Relaxed surfaces of Ba5Nb2O11 (C2/c)

Miller indices refer to the conventional cell with roughly a = 6.2 Å, b = 10.6 Å, c = 18.6 Å, beta = 91.9°. A slab's termination, or an adsorbate's site, needn't be the most stable one. Unless it was free, the lattice is the bulk crystal's, which may come from another functional.

A (001) slab (20 Ba, 8 Nb and 44 O atoms), relaxed in r2SCAN with the first 44 atoms held:
72
Lattice="6.0768 0 0 0 10.4596 0 0 0 34.1989" pbc="T T F"
O 1.819 4.221 12.377
O 4.857 9.451 12.377
Ba 0.114 1.705 12.508
O 3.153 1.938 12.508
Ba 3.153 6.934 12.508
O 0.114 7.168 12.508
O 4.487 4.221 12.64
O 1.448 9.451 12.64
Nb 3.078 3.481 13.979
Nb 0.039 8.71 13.979
Ba 0.08 5.221 14.544
Ba 3.119 10.451 14.544
O 1.525 2.681 14.752
O 2.931 5.163 14.832
O 4.563 7.911 14.752
O 5.969 10.393 14.832
O 4.351 2.682 15.131
O 1.313 7.911 15.131
Ba 0.078 1.717 16.685
Ba 3.117 6.946 16.685
O 2.397 0.382 17.083
O 0.641 4.848 17.116
O 5.436 5.612 17.083
O 3.68 10.078 17.116
Ba 2.96 3.513 17.514
Ba 5.999 8.743 17.514
O 4.764 2.548 19.068
O 1.726 7.778 19.068
O 0.108 0.067 19.367
O 1.514 2.549 19.447
O 3.146 5.296 19.367
O 4.552 7.779 19.447
Ba 2.958 0.008 19.655
Ba 5.997 5.238 19.655
Nb 6.038 1.749 20.219
Nb 2.999 6.979 20.219
O 4.629 1.009 21.559
O 1.59 6.238 21.559
O 5.963 3.292 21.691
Ba 2.924 3.525 21.691
O 2.924 8.521 21.691
Ba 5.963 8.755 21.691
O 1.22 1.009 21.822
O 4.258 6.238 21.822
O 0.915 4.982 8.036
O 5.498 4.969 7.989
Ba 0.179 2.526 8.355
Ba 3.168 6.535 8.398
O 2.078 2.457 9.938
O 4.797 7.925 9.982
O 1.676 7.899 10.209
O 0.279 10.431 10.152
O 3.306 5.187 10.325
O 4.888 2.756 10.364
Ba 0.11 5.345 10.583
Ba 3.082 10.376 10.645
Nb 0.115 8.741 10.934
Nb 3.239 3.443 11.039
Nb 5.876 1.786 23.16
Nb 2.923 6.948 23.265
Ba 6.033 5.313 23.554
Ba 2.929 10.345 23.616
O 4.228 2.474 23.835
O 5.809 0.043 23.874
O 2.759 5.258 24.047
O 1.363 7.79 23.99
O 4.318 7.765 24.217
O 0.96 2.773 24.261
Ba 2.859 2.704 25.844
Ba 5.947 9.155 25.8
O 2.123 0.248 26.163
O 3.617 0.261 26.209

A (001) slab (10 Ba, 4 Nb and 22 O atoms), relaxed in r2SCAN with the first 19 atoms held:
36
Lattice="6.0484 0 0 -2.9956 5.2544 0 0 0 33.7672" pbc="T T F"
O 3.312 3.693 12.377
Ba 4.632 0.955 12.508
O -0.092 3.7 12.508
O 1.6 0.746 12.64
Nb -1.463 4.409 13.979
Ba 1.574 2.692 14.544
O 4.496 2.665 14.752
O 3.056 5.128 14.832
O -0.133 5.109 15.131
Ba 4.603 0.93 16.685
O 0.874 2.265 17.083
O 2.179 2.99 17.116
Ba -1.551 4.324 17.514
O 3.186 0.145 19.068
O -0.003 0.127 19.367
O -1.444 2.589 19.447
Ba 1.479 2.562 19.655
Nb 4.516 0.845 20.219
O 1.453 4.509 21.559
O 2.273 2.329 7.848
O 1.709 3.558 7.871
Ba 4.536 0.918 8.391
O -1.291 2.895 10.035
O 0.212 0.235 10.197
O 3.113 0.196 10.325
Ba 1.601 2.706 10.484
Nb -1.392 4.495 10.979
Ba -1.562 4.334 21.597
O 3.11 1.537 21.709
O -0.277 1.584 21.848
Nb 4.428 0.773 23.211
Ba 1.467 2.601 23.513
O -0.02 4.991 23.916
O 2.863 5.08 24.016
O 4.269 2.355 24.197
Ba -1.574 4.3 25.754

A (021) slab (30 Ba, 12 Nb and 66 O atoms), relaxed in r2SCAN:
108
Lattice="6.0768 0 0 2.5811 19.0952 0 0 0 30.1645" pbc="T T F"
O 5.883 8.147 8.204
O 4.677 5.399 8.281
O 1.449 5.697 8.296
Ba 2.974 7.924 8.266
O 2.89 15.085 8.277
Ba 6.343 3.327 8.398
Ba 5.665 15.378 8.419
O 5.357 13.044 8.459
Ba 2.911 12.396 8.642
Nb 5.987 6.382 9.182
O 5.889 0.804 9.484
O 4.303 10.176 9.483
Ba 3.156 0.294 9.591
O 7.306 10.475 9.583
O 2.295 2.782 9.809
O 7.364 17.117 9.776
O 4.006 17.407 9.76
Nb 5.92 9.273 9.904
Nb 2.72 15.653 10.048
O 1.239 7.66 10.344
O 4.57 7.419 10.357
O 3.475 2.657 10.649
O 6.16 4.988 10.582
O 7.587 14.321 10.615
Ba 2.938 5.256 10.74
O 4.305 14.79 10.722
Nb 2.64 18.51 10.786
Ba 5.746 12.536 10.924
O 1.368 0.298 11.84
Ba 2.901 9.232 11.816
O 5.792 9.552 11.799
O 7.178 19.068 11.833
Ba 5.996 2.761 11.861
O 2.68 16.728 11.97
Ba 5.767 16.543 12.245
O 3.553 11.752 12.508
Ba 5.934 6.845 12.858
O 2.301 11.543 13.143
O 1.694 3.968 13.247
O 2.875 6.696 13.166
Ba 3.096 1.501 13.332
O 4.522 4.354 13.278
O 5.974 13.805 13.287
Ba 2.739 14.211 13.274
Ba 5.897 10.807 14.069
Nb 2.987 4.911 14.259
Ba 2.672 18.018 14.358
O 1.249 8.661 14.466
O 4.083 9.056 14.522
O 5.482 18.315 14.489
O 5.449 1.515 14.732
O 4.411 15.699 14.766
O 7.068 15.973 14.782
Nb 2.819 7.754 15.044
Nb 5.839 14.206 15.121
O 0.628 1.35 15.433
O 1.59 5.987 15.383
O 4.247 6.261 15.398
O 4.575 12.904 15.643
O 3.176 3.645 15.676
O 7.409 13.299 15.699
Ba 5.986 3.942 15.806
Nb 5.671 17.049 15.906
Ba 2.761 11.153 16.096
Ba 2.981 1.363 16.832
Ba 5.919 7.749 16.891
O 2.684 8.155 16.877
O 4.136 17.605 16.886
O 6.964 17.992 16.918
O 6.357 10.416 17.021
O 5.783 15.264 16.999
Ba 2.724 15.114 17.306
O 5.105 10.208 17.656
Ba 2.891 5.417 17.92
O 5.978 5.232 18.195
Ba 0.081 0.104 18.304
O 4.709 2.566 18.325
O 1.48 2.892 18.332
Ba 5.756 12.727 18.348
O 2.866 12.408 18.366
Ba 2.912 9.424 19.241
Nb 6.018 3.45 19.378
O 4.353 7.17 19.442
Ba 5.72 16.704 19.424
O 2.602 0.207 19.515
O 1.071 7.639 19.55
O 2.498 16.972 19.583
O 7.419 14.3 19.82
O 4.088 14.541 19.807
Nb 5.938 6.307 20.116
Nb 2.738 12.687 20.26
O 3.782 0.083 20.356
O 4.652 4.553 20.405
O 1.294 4.843 20.389
Ba 2.921 2.571 20.574
O 7.429 11.485 20.581
O 6.265 2.06 20.681
O 4.355 11.783 20.681
Nb 2.671 15.578 20.982
Ba 5.747 9.564 21.523
Ba 2.993 6.582 21.746
O 3.301 8.916 21.705
Ba 8.391 18.633 21.767
O 5.768 6.875 21.888
Ba 5.684 14.036 21.898
O 7.209 16.263 21.869
O 3.981 16.561 21.883
O 2.775 13.813 21.96

A (111) slab (30 Ba, 12 Nb and 66 O atoms), relaxed in r2SCAN:
108
Lattice="6.0484 0 0 2.7659 19.2145 0 0 0 29.9923" pbc="T T F"
O 7.272 14.814 8.115
O 1.495 2.608 8.24
Ba 4.344 14.729 8.205
Ba 1.687 10.043 8.305
O 6.07 12.068 8.266
O 2.865 12.407 8.269
O 4.136 0.611 8.411
Ba 4.442 2.945 8.367
Ba 4.48 19.131 8.676
Nb 7.366 13.091 9.138
O 5.748 16.889 9.344
O 2.721 17.093 9.271
O 1.254 7.513 9.379
Ba 4.504 6.994 9.497
O 6.126 4.819 9.682
O 2.797 4.907 9.675
O 3.692 9.502 9.722
Nb 7.363 16 9.779
Nb 1.455 3.255 9.986
O 5.989 14.176 10.319
O 2.658 14.397 10.296
O 6.081 2.183 10.648
O 4.843 9.351 10.592
O 7.547 11.725 10.57
O 2.907 2.228 10.681
Nb 1.43 6.113 10.687
Ba 4.352 11.971 10.655
Ba 4.602 0.063 10.819
O 2.814 6.962 11.698
Ba 4.355 15.955 11.729
O 7.297 16.484 11.654
O 6.007 6.728 11.754
Ba 7.397 9.445 11.764
O 4.19 18.653 11.814
O 1.483 4.355 11.898
Ba 4.502 4.111 12.106
Ba 7.354 13.541 12.807
O 4.288 13.311 13.082
Ba 1.487 1.753 13.16
O 5.905 10.955 13.229
O 4.226 18.242 13.181
O 4.54 1.077 13.269
Ba 4.467 8.153 13.262
O 3.05 10.648 13.266
Ba 7.356 17.476 14.018
Nb 4.41 11.573 14.203
O 5.677 15.569 14.243
Ba 1.448 5.544 14.277
O 4.32 5.799 14.34
O 2.827 15.43 14.322
O 5.8 3.368 14.617
O 3.157 3.219 14.677
O 6.82 8.153 14.673
Nb 4.332 14.434 14.94
Nb 4.539 1.691 15.052
O 2.051 7.971 15.319
O 5.714 12.906 15.316
O 3.072 12.756 15.375
O 3.194 0.556 15.749
O 6.044 0.695 15.67
O 4.551 10.326 15.653
Ba 7.424 10.58 15.715
Nb 4.461 4.552 15.79
Ba 4.281 17.863 15.975
O 5.821 5.477 16.727
Ba 4.404 7.972 16.731
O 4.331 15.047 16.723
O 2.966 5.169 16.764
Ba 7.385 14.371 16.832
O 7.411 17.097 16.811
O 4.583 2.814 16.91
Ba 1.518 2.583 17.185
Ba 4.369 12.014 17.887
O 7.389 11.769 18.095
Ba 1.474 6.68 18.228
O 2.864 9.397 18.238
O 7.447 16.686 18.179
Ba 4.516 0.169 18.263
O 6.058 9.162 18.295
O 4.34 18.855 18.339
Ba 4.27 16.061 19.173
Ba 4.519 4.154 19.337
Nb 7.441 10.011 19.305
O 2.79 13.942 19.344
O 5.964 13.897 19.311
O 1.325 4.4 19.423
O 4.028 6.774 19.4
O 6.214 1.727 19.696
O 2.882 1.949 19.673
Nb 7.417 12.87 20.006
Nb 1.508 0.124 20.213
O 5.18 6.623 20.271
O 6.074 11.217 20.318
O 2.746 11.306 20.311
Ba 4.367 9.13 20.496
O 1.569 8.611 20.613
O 5.889 18.45 20.648
O 2.868 18.246 20.721
Nb 1.505 3.034 20.855
Ba 7.158 16.208 21.317
Ba 4.43 13.18 21.626
O 4.736 15.514 21.581
O 6.006 3.718 21.723
O 2.801 4.056 21.726
Ba 1.136 6.082 21.688
Ba 4.528 1.396 21.788
O 7.377 13.517 21.753
O 1.599 1.311 21.877
